Relaxed point defects in SrPt2 (Fd-3m)

Each is one defect in a periodic cell, named by the atoms that it adds and removes. Nearby atoms may have rearranged, and its site needn't be the most stable one. Unless it was free, the lattice is the bulk crystal's, which may come from another functional.

One interstitial H atom (HPt32Sr16), relaxed in r2SCAN with the lattice free:
49
Lattice="-7.8411 7.8314 -0.0321 -0.0001 -7.7993 -7.7993 -15.6822 15.5985 15.5985" pbc="T T T"
Sr -0.992 -4.893 -4.897
Sr -4.887 -0.97 -4.867
Pt -3.911 -3.898 -3.902
Pt -1.958 -1.937 -3.899
Pt -5.892 1.975 -3.922
Pt -7.856 1.969 -1.968
Pt -9.799 3.936 -1.973
Pt -3.911 -1.935 -1.938
Pt -5.882 0.018 -1.95
Sr -4.939 2.956 -0.993
Sr -0.992 -0.939 -0.943
Pt -3.955 0.017 0.013
Pt -9.806 1.968 -0.005
Pt -7.856 3.93 -0.007
Pt -13.723 5.885 -0.018
Pt -5.892 5.885 -0.013
Sr -6.878 0.983 0.979
H -1.236 0.985 0.982
Sr -10.795 4.896 0.971
Pt -3.955 1.949 1.946
Pt -5.882 3.912 1.944
Pt -7.827 5.857 1.963
Pt -9.83 7.739 2.023
Sr -8.83 2.94 2.936
Sr -12.78 6.842 2.92
Pt -9.842 5.849 3.912
Pt -7.827 7.798 3.904
Pt -13.723 9.779 3.877
Sr -6.869 4.883 4.879
Sr -10.794 8.79 4.866
Pt -13.733 7.822 5.849
Pt -15.668 9.798 5.822
Pt -17.683 11.747 5.814
Pt -11.793 5.857 5.853
Sr -8.83 6.825 6.821
Sr -12.728 10.767 6.794
Pt -17.671 9.858 7.703
Pt -11.753 7.804 7.8
Pt -15.668 11.739 7.763
Sr -14.581 8.782 8.779
Sr -18.636 12.701 8.755
Pt -13.733 11.712 9.739
Pt -15.697 13.667 9.733
Pt -17.647 15.629 9.731
Pt -11.753 9.761 9.757
Pt -11.793 11.708 11.704
Pt -15.697 15.627 11.694
Sr -14.729 12.682 12.679
Sr -18.636 16.606 12.659
